Relaxed structures from a DFT study of an adlayer of Cp on Ni-terminated δ-Ni2Si(100) (axes b < a < c)

They can include metastable forms and reference structures, such as a clean host or a free molecule. Learned potentials proposed many of the starting structures, and made any amorphous part.

A slab (C15H15Ni48Si24), relaxed in rev-vdW-DF2 with the first 32 atoms held:
102
Lattice="10.2355 0 0 -0.551 10.2207 0 0 0 25" pbc="T T F"
Ni 0.311 1.679 6
Ni 7.85 4.234 6
Ni 5.154 6.789 6
Ni 2.457 9.344 6
Ni 4.737 0.949 6.646
Ni 2.041 3.504 6.646
Ni 9.58 6.059 6.646
Ni 6.883 8.614 6.646
Si 9.008 0.055 6.872
Si 6.311 2.61 6.872
Si 3.615 5.165 6.872
Si 0.918 7.72 6.872
Si 2.542 1.332 7.232
Si -0.155 3.887 7.232
Si 7.384 6.443 7.232
Si 4.687 8.998 7.232
Ni 8.507 2.226 7.459
Ni 5.81 4.782 7.459
Ni 3.114 7.337 7.459
Ni 0.417 9.892 7.459
Ni 6.777 0.401 8.104
Ni 4.081 2.956 8.104
Ni 1.384 5.511 8.104
Ni 8.923 8.067 8.104
Ni 0.762 2.154 8.508
Ni 8.3 4.709 8.508
Ni 5.604 7.264 8.508
Ni 2.907 9.819 8.508
Ni 9.268 0.329 9.154
Ni 6.571 2.884 9.154
Ni 3.874 5.439 9.154
Ni 1.178 7.994 9.154
Si 4.982 1.212 9.237
Si 2.287 3.775 9.313
Si 9.848 6.323 9.346
Si 7.138 8.888 9.309
Si 3.364 7.597 9.718
Si 8.756 2.491 9.759
Si 6.045 5.044 9.766
Si 0.646 10.126 9.788
Ni 2.767 1.579 9.892
Ni 7.637 6.708 9.863
Ni 4.929 9.25 9.896
Ni 0.097 4.152 9.951
Ni 4.466 3.423 10.543
Ni 7.211 0.829 10.561
Ni 1.878 5.989 10.598
Ni 9.32 8.5 10.638
Ni 0.345 1.718 11.066
Ni 7.928 4.322 11.05
Ni 5.115 6.842 11.077
Ni 2.504 9.287 11.103
Ni 4.697 0.931 11.435
Ni 2.055 3.48 11.561
Ni 9.593 6.117 11.616
Ni 6.879 8.629 11.566
Si 6.289 2.61 11.807
Si 8.952 0.058 11.988
Si 0.971 7.661 12.009
Si 3.577 5.105 12.1
Si 7.331 6.424 12.108
Si 2.507 1.296 12.196
Ni 8.49 2.254 12.244
Ni 5.792 4.765 12.224
Si 4.674 9 12.19
Ni 0.377 9.834 12.244
Si -0.107 3.913 12.285
Ni 3.178 7.321 12.662
Ni 4.153 2.827 12.923
Ni 6.599 0.543 12.96
Ni 1.473 5.491 13.008
Ni 8.687 7.986 13.259
H 2.38 8.41 14.599
C 5.484 0.765 14.716
C 4.412 1.783 14.697
C 2.821 7.414 14.72
C 5.048 3.06 14.833
H 6.741 6.502 14.84
H 6.536 9.172 14.802
C 6.729 1.465 14.89
C 6.452 2.859 14.919
H 0.931 6.155 14.863
C 2.024 6.196 14.926
C 7.574 7.202 14.897
C 7.462 8.625 14.909
H 7.198 3.645 15.034
H 9.577 0.006 15.147
H 3.412 1.552 15.069
H 4.551 3.997 15.069
C 8.949 6.872 15.092
C 8.765 9.173 15.086
H 4.717 9.994 15.113
H 7.671 1.039 15.229
H 9.333 5.858 15.161
C 9.681 8.09 15.209
H 0.507 8.186 15.409
C 4.03 7.215 15.456
H 4.832 7.942 15.553
C 2.763 5.339 15.765
H 2.436 4.355 16.099
C 3.991 5.964 16.077
H 4.778 5.543 16.703

A slab (C15H15Ni48Si24), relaxed in rev-vdW-DF2 with the first 32 atoms held:
102
Lattice="10.2355 0 0 -0.551 10.2207 0 0 0 25" pbc="T T F"
Ni 0.311 1.679 6
Ni 7.85 4.234 6
Ni 5.154 6.789 6
Ni 2.457 9.344 6
Ni 4.737 0.949 6.646
Ni 2.041 3.504 6.646
Ni 9.58 6.059 6.646
Ni 6.883 8.614 6.646
Si 9.008 0.055 6.872
Si 6.311 2.61 6.872
Si 3.615 5.165 6.872
Si 0.918 7.72 6.872
Si 2.542 1.332 7.232
Si -0.155 3.887 7.232
Si 7.384 6.443 7.232
Si 4.687 8.998 7.232
Ni 8.507 2.226 7.459
Ni 5.81 4.782 7.459
Ni 3.114 7.337 7.459
Ni 0.417 9.892 7.459
Ni 6.777 0.401 8.104
Ni 4.081 2.956 8.104
Ni 1.384 5.511 8.104
Ni 8.923 8.067 8.104
Ni 0.762 2.154 8.508
Ni 8.3 4.709 8.508
Ni 5.604 7.264 8.508
Ni 2.907 9.819 8.508
Ni 9.268 0.329 9.154
Ni 6.571 2.884 9.154
Ni 3.874 5.439 9.154
Ni 1.178 7.994 9.154
Si 4.992 1.214 9.24
Si 2.292 3.784 9.329
Si 9.826 6.331 9.336
Si 7.146 8.874 9.335
Si 3.363 7.59 9.725
Si 8.749 2.481 9.781
Si 6.035 5.035 9.772
Si 0.648 10.131 9.786
Ni 2.768 1.58 9.867
Ni 0.101 4.156 9.94
Ni 4.93 9.245 9.877
Ni 7.61 6.688 9.975
Ni 4.455 3.377 10.536
Ni 7.221 0.805 10.561
Ni 1.866 6.015 10.611
Ni 9.306 8.517 10.563
Ni 0.369 1.753 11.04
Ni 7.914 4.297 11.066
Ni 5.097 6.843 11.085
Ni 2.51 9.275 11.089
Ni 4.702 0.904 11.428
Ni 2.052 3.488 11.574
Ni 9.59 6.063 11.58
Ni 6.85 8.59 11.579
Si 6.273 2.551 11.957
Ni 5.781 4.748 12.133
Si 0.908 7.683 12.086
Si 2.553 1.307 12.171
Ni 8.512 2.215 12.217
Si 3.563 5.111 12.155
Si 4.675 8.989 12.188
Ni 0.395 9.899 12.185
Si 8.372 10.214 12.191
Si -0.145 3.911 12.283
Si 7.385 6.412 12.355
Ni 3.139 7.334 12.696
Ni 6.682 0.481 12.979
Ni 4.164 2.857 12.954
Ni 1.399 5.501 12.995
Ni 8.964 8.08 12.954
H 6.154 6.921 14.346
C 7.233 6.735 14.423
C 6.489 1.758 14.695
C 5.352 2.71 14.683
C 2.394 7.365 14.679
H 1.826 8.297 14.668
C 4.166 1.943 14.941
C 1.771 6.062 14.933
C 8.106 7.858 14.867
H 7.796 8.904 14.865
C 5.947 0.459 14.974
H 7.5 2.071 14.959
H 5.47 3.752 14.973
H 7.351 4.556 14.983
C 4.533 0.585 15.088
C 7.72 5.568 15.131
H 0.708 5.951 15.15
C 3.764 7.25 15.062
H 4.47 8.074 15.123
H 3.191 2.34 15.223
H 5.965 9.822 15.34
H 3.289 9.992 15.294
C 2.783 5.231 15.506
C 3.983 5.941 15.566
C 9.03 7.326 15.775
H 2.622 4.213 15.852
H 4.934 5.571 15.946
C 8.797 5.929 15.918
H 9.79 7.899 16.305
H 9.383 5.251 16.537

A slab (C15H15Ni48Si24), relaxed in rev-vdW-DF2 with the first 32 atoms held:
102
Lattice="10.2355 0 0 -0.551 10.2207 0 0 0 25" pbc="T T F"
Ni 0.311 1.679 6
Ni 7.85 4.234 6
Ni 5.154 6.789 6
Ni 2.457 9.344 6
Ni 4.737 0.949 6.646
Ni 2.041 3.504 6.646
Ni 9.58 6.059 6.646
Ni 6.883 8.614 6.646
Si 9.008 0.055 6.872
Si 6.311 2.61 6.872
Si 3.615 5.165 6.872
Si 0.918 7.72 6.872
Si 2.542 1.332 7.232
Si -0.155 3.887 7.232
Si 7.384 6.443 7.232
Si 4.687 8.998 7.232
Ni 8.507 2.226 7.459
Ni 5.81 4.782 7.459
Ni 3.114 7.337 7.459
Ni 0.417 9.892 7.459
Ni 6.777 0.401 8.104
Ni 4.081 2.956 8.104
Ni 1.384 5.511 8.104
Ni 8.923 8.067 8.104
Ni 0.762 2.154 8.508
Ni 8.3 4.709 8.508
Ni 5.604 7.264 8.508
Ni 2.907 9.819 8.508
Ni 9.268 0.329 9.154
Ni 6.571 2.884 9.154
Ni 3.874 5.439 9.154
Ni 1.178 7.994 9.154
Si 4.992 1.214 9.24
Si 2.292 3.783 9.328
Si 9.826 6.33 9.336
Si 7.146 8.874 9.338
Si 3.363 7.59 9.729
Si 8.749 2.481 9.781
Si 6.036 5.036 9.771
Si 0.648 10.132 9.785
Ni 2.768 1.58 9.868
Ni 0.1 4.155 9.939
Ni 4.93 9.245 9.878
Ni 7.611 6.688 9.976
Ni 4.455 3.378 10.536
Ni 7.222 0.804 10.562
Ni 1.863 6.011 10.605
Ni 9.307 8.517 10.564
Ni 0.369 1.752 11.039
Ni 7.913 4.297 11.066
Ni 5.1 6.845 11.083
Ni 2.512 9.282 11.085
Ni 4.705 0.906 11.429
Ni 2.054 3.488 11.573
Ni 9.591 6.061 11.58
Ni 6.851 8.588 11.584
Si 6.276 2.553 11.953
Ni 5.78 4.749 12.132
Si 0.907 7.683 12.081
Si 2.554 1.308 12.173
Ni 8.514 2.215 12.218
Si 3.564 5.112 12.155
Si 4.677 8.991 12.19
Ni 0.398 9.9 12.186
Si 8.374 10.215 12.192
Si -0.143 3.911 12.282
Si 7.389 6.408 12.36
Ni 3.136 7.337 12.679
Ni 6.684 0.485 12.98
Ni 4.166 2.858 12.956
Ni 1.407 5.503 12.992
Ni 8.966 8.08 12.954
C 7.229 6.701 14.427
H 6.145 6.863 14.364
C 6.502 1.771 14.69
C 5.364 2.722 14.679
C 2.461 7.387 14.68
H 1.923 8.337 14.655
H 7.76 8.882 14.848
C 4.179 1.955 14.943
C 1.787 6.106 14.918
C 8.087 7.842 14.856
C 5.962 0.472 14.975
H 7.514 2.085 14.95
H 5.482 3.766 14.964
H 7.39 4.528 15
C 4.549 0.597 15.093
C 7.745 5.547 15.135
H 0.711 6.03 15.09
C 3.805 7.231 15.133
H 3.207 2.354 15.23
H 4.542 8.029 15.191
H 5.981 9.838 15.345
H 3.308 10.003 15.305
C 2.746 5.245 15.529
C 3.965 5.921 15.641
C 9.033 7.33 15.753
H 2.54 4.231 15.866
C 8.826 5.93 15.906
H 4.887 5.52 16.059
H 9.792 7.919 16.268
H 9.434 5.266 16.52

A slab (C20H20Ni48Si24), relaxed in rev-vdW-DF2 with the first 32 atoms held:
112
Lattice="10.2355 0 0 -0.551 10.2207 0 0 0 25" pbc="T T F"
Ni 0.311 1.679 6
Ni 7.85 4.234 6
Ni 5.154 6.789 6
Ni 2.457 9.344 6
Ni 4.737 0.949 6.646
Ni 2.041 3.504 6.646
Ni 9.58 6.059 6.646
Ni 6.883 8.614 6.646
Si 9.008 0.055 6.872
Si 6.311 2.61 6.872
Si 3.615 5.165 6.872
Si 0.918 7.72 6.872
Si 2.542 1.332 7.232
Si -0.155 3.887 7.232
Si 7.384 6.443 7.232
Si 4.687 8.998 7.232
Ni 8.507 2.226 7.459
Ni 5.81 4.782 7.459
Ni 3.114 7.337 7.459
Ni 0.417 9.892 7.459
Ni 6.777 0.401 8.104
Ni 4.081 2.956 8.104
Ni 1.384 5.511 8.104
Ni 8.923 8.067 8.104
Ni 0.762 2.154 8.508
Ni 8.3 4.709 8.508
Ni 5.604 7.264 8.508
Ni 2.907 9.819 8.508
Ni 9.268 0.329 9.154
Ni 6.571 2.884 9.154
Ni 3.874 5.439 9.154
Ni 1.178 7.994 9.154
Si 4.966 1.21 9.287
Si 2.293 3.762 9.319
Si 9.848 6.332 9.35
Si 7.138 8.891 9.31
Si 8.77 2.511 9.721
Si 6.062 5.061 9.744
Si 3.378 7.591 9.731
Si 0.641 10.137 9.798
Ni 0.112 4.163 9.929
Ni 7.643 6.725 9.874
Ni 4.933 9.253 9.924
Ni 2.754 1.568 9.965
Ni 7.255 0.844 10.544
Ni 4.473 3.483 10.52
Ni 1.891 5.96 10.599
Ni 9.328 8.524 10.671
Ni 7.925 4.299 11.008
Ni 0.255 1.729 11.081
Ni 5.111 6.745 11.128
Ni 2.487 9.276 11.062
Ni 4.653 0.906 11.528
Si 6.275 2.596 11.634
Ni 2.072 3.471 11.587
Ni 9.578 6.114 11.62
Ni 6.857 8.643 11.571
Si 8.934 0.097 12.021
Si 0.969 7.655 11.974
Si 7.322 6.427 12.107
Si -0.111 3.897 12.232
Si 3.619 5.093 12.163
Si 4.647 8.991 12.226
Si 2.5 1.349 12.348
Ni 0.36 9.826 12.301
Ni 8.403 2.334 12.515
Ni 5.881 4.688 12.459
Ni 3.143 7.309 12.681
Ni 6.653 0.55 12.914
Ni 4.224 2.904 12.893
Ni 1.443 5.474 12.986
Ni 8.599 8.021 13.305
H 0.613 9.902 14.014
C 1.8 0.645 14.113
C 7.746 3.174 14.379
C 6.446 3.843 14.373
H 0.116 2.108 14.506
C 7.519 1.769 14.59
C 5.437 2.83 14.56
H 6.404 6.761 14.641
C 6.091 1.542 14.672
H 8.654 3.679 14.709
C 2.519 7.206 14.706
H 1.952 8.133 14.675
H 3.182 9.841 14.722
H 6.321 4.847 14.775
C 7.325 7.306 14.83
C 1.024 1.643 14.883
C 2.945 0.315 15
H 8.274 1.113 15.012
H 4.457 3.037 15.021
H 8.905 5.715 14.993
C 1.905 5.895 14.954
C 8.635 6.766 15.038
C 7.397 8.717 15.026
H 6.547 9.389 14.973
H 0.835 5.74 15.132
H 5.613 0.708 15.185
C 3.85 7.14 15.215
C 9.502 7.851 15.342
H 4.541 7.98 15.256
C 8.74 9.05 15.335
C 2.892 5.105 15.608
H 0.312 7.778 15.611
H 9.139 10.035 15.569
C 4.063 5.857 15.756
H 2.737 4.082 15.941
C 1.638 1.852 16.084
C 2.835 1.038 16.152
H 4.978 5.512 16.236
H 1.292 2.525 16.869
H 3.535 1.02 16.988

A slab (C20H20Ni48Si24), relaxed in rev-vdW-DF2 with the first 32 atoms held:
112
Lattice="10.2355 0 0 -0.551 10.2207 0 0 0 25" pbc="T T F"
Ni 0.311 1.679 6
Ni 7.85 4.234 6
Ni 5.154 6.789 6
Ni 2.457 9.344 6
Ni 4.737 0.949 6.646
Ni 2.041 3.504 6.646
Ni 9.58 6.059 6.646
Ni 6.883 8.614 6.646
Si 9.008 0.055 6.872
Si 6.311 2.61 6.872
Si 3.615 5.165 6.872
Si 0.918 7.72 6.872
Si 2.542 1.332 7.232
Si -0.155 3.887 7.232
Si 7.384 6.443 7.232
Si 4.687 8.998 7.232
Ni 8.507 2.226 7.459
Ni 5.81 4.782 7.459
Ni 3.114 7.337 7.459
Ni 0.417 9.892 7.459
Ni 6.777 0.401 8.104
Ni 4.081 2.956 8.104
Ni 1.384 5.511 8.104
Ni 8.923 8.067 8.104
Ni 0.762 2.154 8.508
Ni 8.3 4.709 8.508
Ni 5.604 7.264 8.508
Ni 2.907 9.819 8.508
Ni 9.268 0.329 9.154
Ni 6.571 2.884 9.154
Ni 3.874 5.439 9.154
Ni 1.178 7.994 9.154
Si 4.987 1.218 9.239
Si 7.141 8.891 9.308
Si 2.282 3.782 9.356
Si 9.85 6.311 9.388
Si 3.365 7.59 9.748
Si 8.756 2.502 9.766
Si 6.044 5.032 9.777
Si 0.647 10.128 9.785
Ni 2.767 1.585 9.876
Ni 7.635 6.708 9.869
Ni 4.94 9.257 9.881
Ni 0.093 4.146 10.016
Ni 4.461 3.411 10.547
Ni 7.208 0.874 10.559
Ni 1.879 5.965 10.606
Ni 9.331 8.469 10.626
Ni 0.365 1.722 11.019
Ni 7.947 4.347 11.026
Ni 5.171 6.857 11.031
Ni 2.504 9.313 11.069
Ni 4.694 0.935 11.424
Ni 2.017 3.479 11.62
Ni 6.873 8.636 11.556
Ni 9.6 6.115 11.694
Si 8.961 0.061 11.932
Si 6.246 2.576 11.989
Si 0.981 7.68 11.98
Si 3.591 5.06 12.14
Si 7.358 6.452 12.141
Si 2.532 1.297 12.195
Ni 8.486 2.249 12.228
Ni 5.812 4.778 12.196
Si 4.677 9.046 12.183
Ni 0.387 9.847 12.22
Si -0.113 3.957 12.45
Ni 3.198 7.316 12.503
Ni 4.131 2.852 12.945
Ni 6.635 0.484 12.97
Ni 1.517 5.566 13.067
Ni 8.704 8.147 13.235
H 8.636 2.13 13.908
C 9.345 3.046 14.102
H 0.992 1.857 14.55
C 3.02 7.33 14.564
H 2.683 8.37 14.553
C 5.198 2.445 14.722
H 7.695 4.468 14.703
H 5.232 7.568 14.701
C 5.97 1.184 14.819
C 0.239 2.548 14.923
H 5.66 3.412 14.904
C 4.357 6.967 14.922
H 9.62 0.305 15.045
C 3.831 2.135 14.965
C 8.604 3.95 15.005
C 2.166 6.217 14.998
C 9.222 7.173 15.036
C 7.818 7.41 15.013
C -0.35 8.436 15.025
C 7.611 8.821 15.004
H 6.653 9.323 15.026
C 8.886 9.455 15.005
H 9.652 6.181 15.06
H 7.05 6.644 15.073
H 0.72 8.603 15.085
C 5.006 0.186 15.244
H 3.041 2.855 15.154
C 3.741 0.736 15.28
H 6.962 1.241 15.292
H 1.137 6.341 15.327
H 2.816 0.213 15.527
H 4.686 9.38 15.516
C 3.012 5.277 15.633
C 4.347 5.72 15.553
H 5.216 5.19 15.938
C 0.159 3.115 16.165
C 9.235 3.977 16.218
H 2.66 4.393 16.153
H 0.852 2.948 16.991
H 8.925 4.557 17.088

A slab (C20H20Ni48Si24), relaxed in rev-vdW-DF2 with the first 32 atoms held:
112
Lattice="10.2355 0 0 -0.551 10.2207 0 0 0 25" pbc="T T F"
Ni 0.311 1.679 6
Ni 7.85 4.234 6
Ni 5.154 6.789 6
Ni 2.457 9.344 6
Ni 4.737 0.949 6.646
Ni 2.041 3.504 6.646
Ni 9.58 6.059 6.646
Ni 6.883 8.614 6.646
Si 9.008 0.055 6.872
Si 6.311 2.61 6.872
Si 3.615 5.165 6.872
Si 0.918 7.72 6.872
Si 2.542 1.332 7.232
Si -0.155 3.887 7.232
Si 7.384 6.443 7.232
Si 4.687 8.998 7.232
Ni 8.507 2.226 7.459
Ni 5.81 4.782 7.459
Ni 3.114 7.337 7.459
Ni 0.417 9.892 7.459
Ni 6.777 0.401 8.104
Ni 4.081 2.956 8.104
Ni 1.384 5.511 8.104
Ni 8.923 8.067 8.104
Ni 0.762 2.154 8.508
Ni 8.3 4.709 8.508
Ni 5.604 7.264 8.508
Ni 2.907 9.819 8.508
Ni 9.268 0.329 9.154
Ni 6.571 2.884 9.154
Ni 3.874 5.439 9.154
Ni 1.178 7.994 9.154
Si 4.965 1.213 9.304
Si 2.299 3.763 9.334
Si 9.848 6.333 9.317
Si 7.135 8.891 9.3
Si 8.771 2.503 9.716
Si 6.061 5.057 9.748
Si 3.376 7.586 9.736
Si 0.64 10.134 9.806
Ni 0.119 4.159 9.918
Ni 7.638 6.722 9.879
Ni 4.924 9.254 9.919
Ni 2.749 1.564 9.985
Ni 4.472 3.477 10.524
Ni 7.274 0.838 10.553
Ni 1.895 5.983 10.638
Ni 9.323 8.527 10.649
Ni 7.913 4.268 10.992
Ni 0.245 1.731 11.08
Ni 5.12 6.725 11.136
Ni 2.47 9.245 11.079
Ni 4.641 0.884 11.548
Ni 9.575 6.058 11.55
Ni 6.826 8.628 11.538
Si 6.265 2.562 11.642
Ni 2.058 3.482 11.603
Si 0.89 7.649 12.03
Si 8.916 0.059 12.084
Si 7.351 6.419 12.126
Si -0.134 3.885 12.225
Si 3.618 5.081 12.169
Si 4.635 8.963 12.219
Ni 0.352 9.842 12.312
Si 2.485 1.349 12.372
Ni 8.397 2.318 12.523
Ni 5.894 4.67 12.451
Ni 3.132 7.276 12.669
Ni 6.663 0.493 12.932
Ni 4.224 2.896 12.9
Ni 1.373 5.478 13.015
Ni 8.69 8.033 13.092
H 0.476 9.929 14.03
C 1.736 0.636 14.11
C 7.786 3.234 14.364
C 6.48 3.894 14.36
C 5.481 2.867 14.545
C 7.574 1.825 14.57
H 0.105 2.14 14.571
H 6.756 6.799 14.568
H 3.088 9.761 14.645
C 6.146 1.589 14.653
H 8.685 3.764 14.681
C 1.891 6.886 14.676
H 1.163 7.69 14.696
H 6.367 4.889 14.788
C 3.32 7.111 14.812
C 7.482 7.574 14.809
C 1.012 1.647 14.911
C 2.883 0.249 14.965
H 8.326 1.146 14.964
H 4.497 3.056 15.001
H 9.396 6.417 14.974
H 3.759 8.086 15.01
C 1.622 5.526 15.073
C 8.874 7.361 15.098
H 5.669 0.748 15.155
H 0.657 5.159 15.425
C 3.874 5.915 15.389
C 2.876 4.976 15.535
C 7.093 8.801 15.458
H 6.075 9.179 15.488
H 4.91 5.802 15.697
C 9.311 8.466 15.88
H 2.976 3.977 15.952
C 2.824 0.953 16.134
C 1.655 1.808 16.104
C 8.21 9.325 16.111
H 0.08 8.616 16.276
H 8.799 0.016 16.704
H 1.346 2.475 16.91
H 3.539 0.894 16.955

A slab (C20H20Ni48Si24), relaxed in rev-vdW-DF2 with the first 32 atoms held:
112
Lattice="10.2355 0 0 -0.551 10.2207 0 0 0 25" pbc="T T F"
Ni 0.311 1.679 6
Ni 7.85 4.234 6
Ni 5.154 6.789 6
Ni 2.457 9.344 6
Ni 4.737 0.949 6.646
Ni 2.041 3.504 6.646
Ni 9.58 6.059 6.646
Ni 6.883 8.614 6.646
Si 9.008 0.055 6.872
Si 6.311 2.61 6.872
Si 3.615 5.165 6.872
Si 0.918 7.72 6.872
Si 2.542 1.332 7.232
Si -0.155 3.887 7.232
Si 7.384 6.443 7.232
Si 4.687 8.998 7.232
Ni 8.507 2.226 7.459
Ni 5.81 4.782 7.459
Ni 3.114 7.337 7.459
Ni 0.417 9.892 7.459
Ni 6.777 0.401 8.104
Ni 4.081 2.956 8.104
Ni 1.384 5.511 8.104
Ni 8.923 8.067 8.104
Ni 0.762 2.154 8.508
Ni 8.3 4.709 8.508
Ni 5.604 7.264 8.508
Ni 2.907 9.819 8.508
Ni 9.268 0.329 9.154
Ni 6.571 2.884 9.154
Ni 3.874 5.439 9.154
Ni 1.178 7.994 9.154
Si 4.987 1.218 9.239
Si 7.141 8.89 9.309
Si 2.282 3.781 9.356
Si 9.85 6.31 9.388
Si 3.366 7.589 9.749
Si 8.757 2.502 9.766
Si 6.045 5.032 9.777
Si 0.648 10.128 9.785
Ni 2.768 1.585 9.876
Ni 7.635 6.708 9.87
Ni 4.941 9.257 9.881
Ni 0.094 4.146 10.016
Ni 4.463 3.411 10.548
Ni 7.209 0.874 10.559
Ni 1.879 5.964 10.606
Ni 9.333 8.469 10.626
Ni 0.367 1.722 11.019
Ni 7.948 4.348 11.026
Ni 5.175 6.857 11.03
Ni 2.507 9.314 11.069
Ni 4.697 0.935 11.424
Ni 2.019 3.478 11.62
Ni 6.877 8.634 11.558
Ni 9.604 6.115 11.694
Si 8.963 0.061 11.933
Si 6.248 2.575 11.991
Si 0.985 7.68 11.978
Si 3.594 5.059 12.138
Si 7.362 6.452 12.143
Si 2.534 1.296 12.196
Ni 8.489 2.249 12.228
Ni 5.815 4.778 12.197
Si 4.68 9.047 12.182
Ni 0.389 9.848 12.219
Si -0.11 3.958 12.449
Ni 3.201 7.316 12.499
Ni 4.133 2.849 12.947
Ni 6.64 0.483 12.969
Ni 1.524 5.565 13.068
Ni 8.715 8.147 13.233
H 8.646 2.127 13.907
C 9.347 3.049 14.102
H 1.001 1.874 14.558
C 3.044 7.323 14.562
H 2.709 8.363 14.555
C 5.199 2.437 14.723
H 7.688 4.464 14.693
H 5.258 7.56 14.687
C 5.98 1.181 14.818
C 0.242 2.561 14.928
H 5.656 3.406 14.907
C 4.383 6.96 14.914
H 9.661 0.306 15.038
C 3.835 2.118 14.967
C 8.599 3.951 15
C 2.192 6.209 14.998
H 9.679 6.179 15.046
C 9.252 7.172 15.027
C 7.848 7.414 15.021
C -0.317 8.434 15.009
C 7.646 8.827 15.014
H 6.69 9.332 15.047
C 8.923 9.456 15.001
H 7.079 6.651 15.091
H 0.755 8.597 15.057
C 5.022 0.176 15.242
H 3.04 2.833 15.158
C 3.753 0.719 15.279
H 6.971 1.244 15.29
H 1.166 6.334 15.334
H 2.832 0.19 15.526
C 4.375 5.712 15.543
H 4.709 9.372 15.513
C 3.041 5.269 15.627
H 5.247 5.182 15.924
H 2.691 4.383 16.147
C 0.155 3.129 16.169
C 9.224 3.985 16.216
H 0.846 2.969 16.996
H 8.908 4.564 17.083

A slab (C25H25Ni48Si24), relaxed in rev-vdW-DF2 with the first 32 atoms held:
122
Lattice="10.2355 0 0 -0.551 10.2207 0 0 0 25" pbc="T T F"
Ni 0.311 1.679 6
Ni 7.85 4.234 6
Ni 5.154 6.789 6
Ni 2.457 9.344 6
Ni 4.737 0.949 6.646
Ni 2.041 3.504 6.646
Ni 9.58 6.059 6.646
Ni 6.883 8.614 6.646
Si 9.008 0.055 6.872
Si 6.311 2.61 6.872
Si 3.615 5.165 6.872
Si 0.918 7.72 6.872
Si 2.542 1.332 7.232
Si -0.155 3.887 7.232
Si 7.384 6.443 7.232
Si 4.687 8.998 7.232
Ni 8.507 2.226 7.459
Ni 5.81 4.782 7.459
Ni 3.114 7.337 7.459
Ni 0.417 9.892 7.459
Ni 6.777 0.401 8.104
Ni 4.081 2.956 8.104
Ni 1.384 5.511 8.104
Ni 8.923 8.067 8.104
Ni 0.762 2.154 8.508
Ni 8.3 4.709 8.508
Ni 5.604 7.264 8.508
Ni 2.907 9.819 8.508
Ni 9.268 0.329 9.154
Ni 6.571 2.884 9.154
Ni 3.874 5.439 9.154
Ni 1.178 7.994 9.154
Si 7.139 8.887 9.235
Si 5.005 1.222 9.321
Si 2.301 3.776 9.317
Si 9.837 6.334 9.299
Si 0.663 10.157 9.729
Si 8.756 2.48 9.768
Si 6.047 5.018 9.784
Si 3.341 7.589 9.777
Ni 2.781 1.578 9.886
Ni 0.097 4.152 9.891
Ni 7.631 6.705 9.87
Ni 4.93 9.253 9.872
Ni 7.23 0.909 10.62
Ni 4.484 3.331 10.573
Ni 1.813 5.973 10.608
Ni 9.404 8.586 10.621
Ni 7.939 4.273 11.028
Ni 0.323 1.65 11.079
Ni 5.114 6.8 11.087
Ni 2.384 9.304 11.092
Ni 6.869 8.588 11.406
Ni 4.706 0.834 11.539
Ni 9.549 6.097 11.525
Ni 2.016 3.484 11.558
Si 3.57 5.082 12.025
Si 8.979 0.032 12.066
Si 0.809 7.726 12.08
Si 2.533 1.29 12.157
Si 6.216 2.442 12.172
Si -0.148 3.926 12.198
Ni 5.801 4.691 12.166
Si 7.32 6.41 12.175
Si 4.659 8.893 12.16
Ni 8.474 2.274 12.461
Ni 3.035 7.254 12.474
Ni 0.404 9.877 12.727
Ni 6.763 0.21 12.958
Ni 4.064 2.828 13.033
Ni 8.699 8.069 12.968
Ni 1.29 5.556 13.115
C 9.549 2.842 14.239
H 2.95 7.829 14.174
H 1.406 1.135 14.412
H -0.069 1.959 14.354
C -0.105 4.219 14.363
C 2.542 6.836 14.533
H 3.119 10.021 14.505
C 8.181 2.92 14.607
H 2.586 3.895 14.567
H 5.184 4.355 14.597
C 1.434 0.087 14.748
C 7.782 8.461 14.749
C 7.311 9.86 14.691
H 8.55 0.464 14.824
C 9.021 5.039 14.833
H 0.45 7.605 14.775
H 7.56 2.088 14.914
H 0.854 4.286 14.894
C 7.888 4.285 14.941
C 3.311 3.201 14.979
C 4.724 3.454 15
H 9.092 6.099 15.043
C 5.925 9.887 14.988
C 1.204 6.892 15.1
C 2.242 9.895 15.141
C 6.619 7.697 15.16
H 8.752 8.287 15.244
H 5.897 0.547 15.28
H 6.927 4.646 15.287
H 6.621 6.627 15.348
C 5.53 8.527 15.28
H 4.417 5.98 15.422
C 3.352 6.152 15.511
H 4.533 8.227 15.583
C 0.078 10.062 15.951
H 9.834 0.139 16.107
C 3.019 2.329 16.075
C 5.263 2.722 16.11
C 1.228 6.247 16.344
H 2.03 1.996 16.381
H 6.297 2.728 16.444
C 2.212 9.384 16.415
C 2.548 5.793 16.589
C 4.217 2.065 16.762
C 0.872 9.499 16.92
H 0.386 6.146 17.026
H 3.052 8.967 16.97
H 2.88 5.242 17.469
H 4.315 1.421 17.634
H 0.549 9.211 17.921
